Relaxed structures: I41/amd Sn(100) on Cmcm CaTi2O4(001)

5 cells of Sn(100) on 6 of CaTi2O4(001), with [01-1] along [310]; the film is strained by +0.8% and −4.7% in the plane and +1.3% along its normal. The learned potential PET-MAD placed the film on the substrate, for up to three pairs of terminations. DFT then relaxed up to 6 Å on each side of the interface, with the rest of the substrate held and the rest of the film rigid, and the same atoms of each slab alone.

The interface (Ca18O72Sn40Ti36), relaxed in r2SCAN+rVV10:
166
Lattice="4.6051 4.8498 0 -9.2103 9.6996 0 0 0 38.4" pbc="T T F"
O -0.002 2.514 6.543
O -4.607 7.363 6.543
O -1.537 7.363 6.543
O 1.533 7.363 6.543
O -6.142 12.213 6.543
O -3.072 12.213 6.543
Ti -3.071 6.229 7.122
Ti -0.001 6.229 7.122
Ti 3.069 6.229 7.122
Ti -7.676 11.078 7.122
Ti -4.606 11.078 7.122
Ti -1.536 11.078 7.122
O -0.001 0.096 7.621
O -4.606 4.946 7.621
O -1.536 4.946 7.621
O 1.534 4.946 7.621
O -6.141 9.796 7.621
O -3.071 9.796 7.621
Ti -3.068 3.697 8.164
Ti 0.002 3.697 8.164
Ti 3.072 3.697 8.164
Ti -7.673 8.547 8.164
Ti -4.603 8.547 8.164
Ti -1.533 8.547 8.164
O -1.535 2.293 8.729
O 1.535 2.293 8.729
O -6.14 7.143 8.729
O -3.07 7.143 8.729
O 0 7.143 8.729
O -4.605 11.993 8.729
Ca 0.001 1.144 10.109
O -3.071 4.255 10.072
O -0.001 4.255 10.072
O 3.069 4.255 10.072
Ca -4.604 5.994 10.109
Ca -1.534 5.994 10.109
Ca 1.536 5.994 10.109
O -7.676 9.105 10.072
O -4.606 9.105 10.072
O -1.536 9.105 10.072
Ca -6.139 10.843 10.109
Ca -3.069 10.843 10.109
O -1.535 2.261 11.499
O 1.535 2.261 11.499
O -6.14 7.111 11.499
O -3.07 7.111 11.499
O 0 7.111 11.499
O -4.605 11.961 11.499
Ti -3.07 3.65 11.928
Ti 0 3.65 11.928
Ti 3.07 3.65 11.928
Ti -7.675 8.499 11.928
Ti -4.605 8.499 11.928
Ti -1.535 8.499 11.928
O 0 0 12.571
O -4.605 4.85 12.571
O -1.535 4.85 12.571
O 1.535 4.85 12.571
O -6.14 9.7 12.571
O -3.07 9.7 12.571
Ti -3.07 6.05 13.213
Ti 0 6.05 13.213
Ti 3.07 6.05 13.213
Ti -7.675 10.9 13.213
Ti -4.605 10.9 13.213
Ti -1.535 10.9 13.213
O 0 2.589 13.642
O -4.605 7.438 13.642
O -1.535 7.438 13.642
O 1.535 7.438 13.642
O -6.14 12.288 13.642
O -3.07 12.288 13.642
Ca -1.535 3.679 15.077
Ca 1.535 3.679 15.077
O -3.07 5.444 15.077
O 0 5.444 15.077
O 3.07 5.444 15.077
Ca -6.14 8.528 15.077
Ca -3.07 8.528 15.077
Ca 0 8.528 15.077
O -7.675 10.293 15.077
O -4.605 10.293 15.077
O -1.535 10.293 15.077
Ca -4.605 13.378 15.077
O -0.001 2.549 16.495
O -4.604 7.395 16.488
O -1.532 7.395 16.49
O 1.535 7.398 16.494
O -6.142 12.247 16.497
O -3.069 12.245 16.493
Ti -3.067 6.058 16.92
Ti 0.002 6.061 16.921
Ti 3.069 6.061 16.924
Ti -7.678 10.91 16.922
Ti -4.605 10.909 16.92
Ti -1.534 10.908 16.92
O -1.535 4.789 17.444
O -3.065 9.636 17.434
O 0.004 9.637 17.428
O -4.608 14.486 17.445
O 1.536 4.789 17.452
O -6.146 9.64 17.451
Ti -4.599 8.499 18.233
Ti -1.526 8.504 18.248
Ti 3.071 3.648 18.261
Ti -3.073 3.655 18.26
Ti -0.004 3.65 18.255
Ti -7.681 8.492 18.254
O -1.542 2.242 18.672
O 1.531 2.237 18.677
O -6.138 7.089 18.679
O -3.062 7.096 18.675
O 0.001 7.092 18.675
O -4.602 11.93 18.677
O -3.085 4.439 19.85
O -4.59 9.238 19.843
O -1.511 9.281 19.838
O -0.014 4.402 19.862
O 3.071 4.393 19.869
O -7.692 9.234 19.86
Ca -0.008 1.157 20.213
Ca -4.597 6.042 20.225
Ca -1.535 6.009 20.198
Ca 1.529 5.986 20.195
Ca -6.136 10.807 20.165
Ca -3.062 10.831 20.217
Sn -1.696 2.564 22.754
Sn -3.613 8.235 22.787
Sn -0.12 7.169 22.912
Sn -7.562 11.056 23.049
Sn -6.648 8.114 23.067
Sn -4.55 11.259 23.061
Sn -1.177 9.989 23.189
Sn 0.719 4.245 23.252
Sn 3.699 4.411 23.271
Sn -2.772 5.323 23.305
Sn -1.582 1.772 25.673
Sn -3.436 7.598 25.746
Sn -0.385 7.68 25.819
Sn 1.453 1.911 25.911
Sn -4.35 10.506 25.893
Sn -6.832 8.675 25.975
Sn -1.316 10.624 26.009
Sn -2.518 4.619 26.11
Sn 0.519 4.828 26.084
Sn -5.265 13.405 26.106
Sn -1.798 2.482 28.931
Sn 0.735 4.134 28.933
Sn 3.728 4.422 28.931
Sn -2.719 5.392 28.931
Sn -0.186 7.044 28.933
Sn -6.633 8.014 28.933
Sn -3.641 8.302 28.931
Sn -1.107 9.954 28.933
Sn -7.554 10.924 28.933
Sn -4.562 11.212 28.931
Sn -1.585 1.736 31.846
Sn -2.506 4.645 31.846
Sn -3.427 7.555 31.846
Sn -4.348 10.465 31.846
Sn -5.269 13.375 31.846
Sn 1.437 1.969 31.851
Sn 0.516 4.879 31.851
Sn -0.405 7.789 31.851
Sn -6.852 8.759 31.851
Sn -1.326 10.699 31.851

The strained slab of I41/amd Sn(100) alone (Sn40), relaxed in r2SCAN+rVV10:
40
Lattice="4.6051 4.8498 0 -9.2103 9.6996 0 0 0 22.4" pbc="T T F"
Sn -6.579 7.864 6.849
Sn -1.052 9.804 6.85
Sn -7.5 10.774 6.849
Sn -1.913 2.844 6.937
Sn 0.79 3.984 6.851
Sn 3.613 4.784 6.938
Sn -2.833 5.754 6.937
Sn -0.131 6.894 6.851
Sn -3.755 8.664 6.937
Sn -4.676 11.574 6.938
Sn -1.523 1.619 9.699
Sn 1.445 1.999 9.683
Sn -2.444 4.529 9.699
Sn 0.524 4.909 9.685
Sn -3.365 7.439 9.699
Sn -0.397 7.819 9.685
Sn -6.845 8.789 9.684
Sn -4.287 10.348 9.7
Sn -1.318 10.729 9.684
Sn -5.208 13.258 9.7
Sn -1.794 2.493 12.658
Sn 0.739 4.145 12.66
Sn 3.732 4.433 12.658
Sn -2.715 5.403 12.658
Sn -0.182 7.055 12.66
Sn -6.629 8.025 12.66
Sn -3.636 8.313 12.658
Sn -1.103 9.965 12.66
Sn -7.55 10.935 12.66
Sn -4.557 11.223 12.658
Sn -1.58 1.746 15.573
Sn 1.442 1.98 15.578
Sn -2.501 4.656 15.573
Sn 0.521 4.89 15.578
Sn -3.422 7.566 15.573
Sn -0.4 7.8 15.578
Sn -6.848 8.77 15.578
Sn -4.343 10.476 15.573
Sn -1.321 10.71 15.578
Sn -5.264 13.386 15.573

The interface (Ca18O72Sn40Ti36), relaxed in r2SCAN+rVV10:
166
Lattice="4.6051 4.8498 0 -9.2103 9.6996 0 0 0 38.4" pbc="T T F"
Ca 0.004 1.045 6.884
O -3.068 4.346 6.857
O 0.003 4.346 6.857
O 3.073 4.346 6.857
Ca -4.601 5.895 6.884
Ca -1.531 5.895 6.884
Ca 1.539 5.895 6.884
O -7.673 9.196 6.857
O -4.603 9.196 6.857
O -1.533 9.196 6.857
Ca -6.136 10.745 6.884
Ca -3.066 10.745 6.884
O -1.533 2.244 8.121
O 1.537 2.244 8.121
O -6.138 7.094 8.121
O -3.068 7.094 8.121
O 0.002 7.094 8.121
O -4.603 11.944 8.121
Ti -3.065 3.652 8.566
Ti 0.005 3.652 8.566
Ti 3.075 3.653 8.566
Ti -7.67 8.502 8.566
Ti -4.6 8.502 8.566
Ti -1.53 8.502 8.566
O -4.602 4.849 9.261
O -1.532 4.849 9.261
O 1.538 4.849 9.261
O -9.207 9.698 9.261
O -6.137 9.698 9.261
O -3.067 9.698 9.261
Ti -3.068 6.056 9.903
Ti 0.002 6.056 9.903
Ti 3.072 6.056 9.903
Ti -7.673 10.906 9.903
Ti -4.603 10.906 9.903
Ti -1.533 10.906 9.903
O 0.001 2.586 10.303
O -4.604 7.436 10.303
O -1.534 7.436 10.303
O 1.536 7.436 10.303
O -6.139 12.285 10.303
O -3.069 12.285 10.303
Ca -1.535 3.679 11.732
Ca 1.535 3.679 11.732
O -3.07 5.444 11.732
O 0 5.444 11.732
O 3.07 5.444 11.732
Ca -6.14 8.528 11.732
Ca -3.07 8.528 11.732
Ca 0 8.528 11.732
O -7.675 10.293 11.732
O -4.605 10.293 11.732
O -1.535 10.293 11.732
Ca -4.605 13.378 11.732
O 0 2.589 13.167
O -4.605 7.438 13.167
O -1.535 7.438 13.167
O 1.535 7.438 13.167
O -6.14 12.288 13.167
O -3.07 12.288 13.167
Ti -3.07 6.05 13.596
Ti 0 6.05 13.596
Ti 3.07 6.05 13.596
Ti -7.675 10.9 13.596
Ti -4.605 10.9 13.596
Ti -1.535 10.9 13.596
O 0 0 14.239
O -4.605 4.85 14.239
O -1.535 4.85 14.239
O 1.535 4.85 14.239
O -6.14 9.7 14.239
O -3.07 9.7 14.239
Ti -3.07 3.65 14.881
Ti 0 3.65 14.881
Ti 3.07 3.65 14.881
Ti -7.675 8.499 14.881
Ti -4.605 8.499 14.881
Ti -1.535 8.499 14.881
O -1.535 2.261 15.31
O 1.535 2.261 15.31
O -6.14 7.111 15.31
O -3.07 7.111 15.31
O 0 7.111 15.31
O -4.605 11.961 15.31
Ca -0.003 1.173 16.749
O -3.078 4.264 16.701
O 0.001 4.286 16.697
O 3.062 4.288 16.698
O -7.681 9.12 16.698
O -4.61 9.108 16.706
O -1.547 9.108 16.711
Ca -6.141 10.86 16.745
Ca -4.611 6.017 16.781
Ca -1.55 6.03 16.778
Ca 1.524 6.043 16.765
Ca -3.07 10.863 16.759
O -1.535 2.333 18.122
O 1.536 2.338 18.091
O -6.157 7.158 18.138
O -0.025 7.174 18.149
O -4.615 12.03 18.097
O -3.092 7.159 18.163
Ti -3.076 3.685 18.648
Ti -0.001 3.676 18.616
Ti 3.062 3.676 18.61
Ti -7.686 8.52 18.622
Ti -4.617 8.505 18.633
Ti -1.554 8.521 18.651
O -0.005 0.113 19.098
O -4.611 4.973 19.078
O -1.534 4.967 19.071
O 1.532 4.958 19.13
O -6.154 9.813 19.075
O -3.091 9.816 19.092
Ti 3.083 6.168 19.818
Ti -7.66 11.027 19.802
Ti -4.616 11.017 19.805
Ti -3.105 6.168 19.947
Ti -0.032 6.168 19.865
Ti -1.567 11.032 19.905
O 0.018 2.591 20.183
O -4.653 7.422 20.228
O -1.581 7.417 20.202
O 1.512 7.417 20.162
O -6.139 12.281 20.2
O -3.096 12.275 20.204
Sn -2.637 4.57 22.44
Sn -1.178 9.372 22.378
Sn -7.68 10.168 22.56
Sn -4.595 10.278 22.602
Sn 2.87 6.469 22.715
Sn -0.123 6.471 22.825
Sn 0.711 3.471 22.86
Sn -3.495 7.497 22.892
Sn -5.448 13.195 22.895
Sn -6.543 7.403 22.976
Sn -2.495 4.069 25.445
Sn -1.319 10.04 25.406
Sn -4.333 9.839 25.531
Sn -7.783 10.986 25.457
Sn 3.015 5.944 25.608
Sn 0.514 4.222 25.724
Sn -3.408 6.927 25.738
Sn -0.388 7.169 25.67
Sn -6.846 8.133 25.804
Sn -5.267 12.705 25.772
Sn 0.765 3.483 28.622
Sn -2.689 4.741 28.62
Sn -0.156 6.393 28.622
Sn 2.837 6.681 28.62
Sn -6.603 7.363 28.622
Sn -3.61 7.651 28.62
Sn -1.077 9.303 28.622
Sn -7.524 10.273 28.622
Sn -4.531 10.561 28.62
Sn -5.452 13.471 28.62
Sn -2.476 3.994 31.535
Sn 0.546 4.228 31.54
Sn 3.051 5.934 31.535
Sn -3.397 6.904 31.535
Sn -0.375 7.138 31.54
Sn -6.822 8.108 31.54
Sn -4.318 9.814 31.535
Sn -1.296 10.048 31.54
Sn -7.743 11.018 31.54
Sn -5.239 12.724 31.535
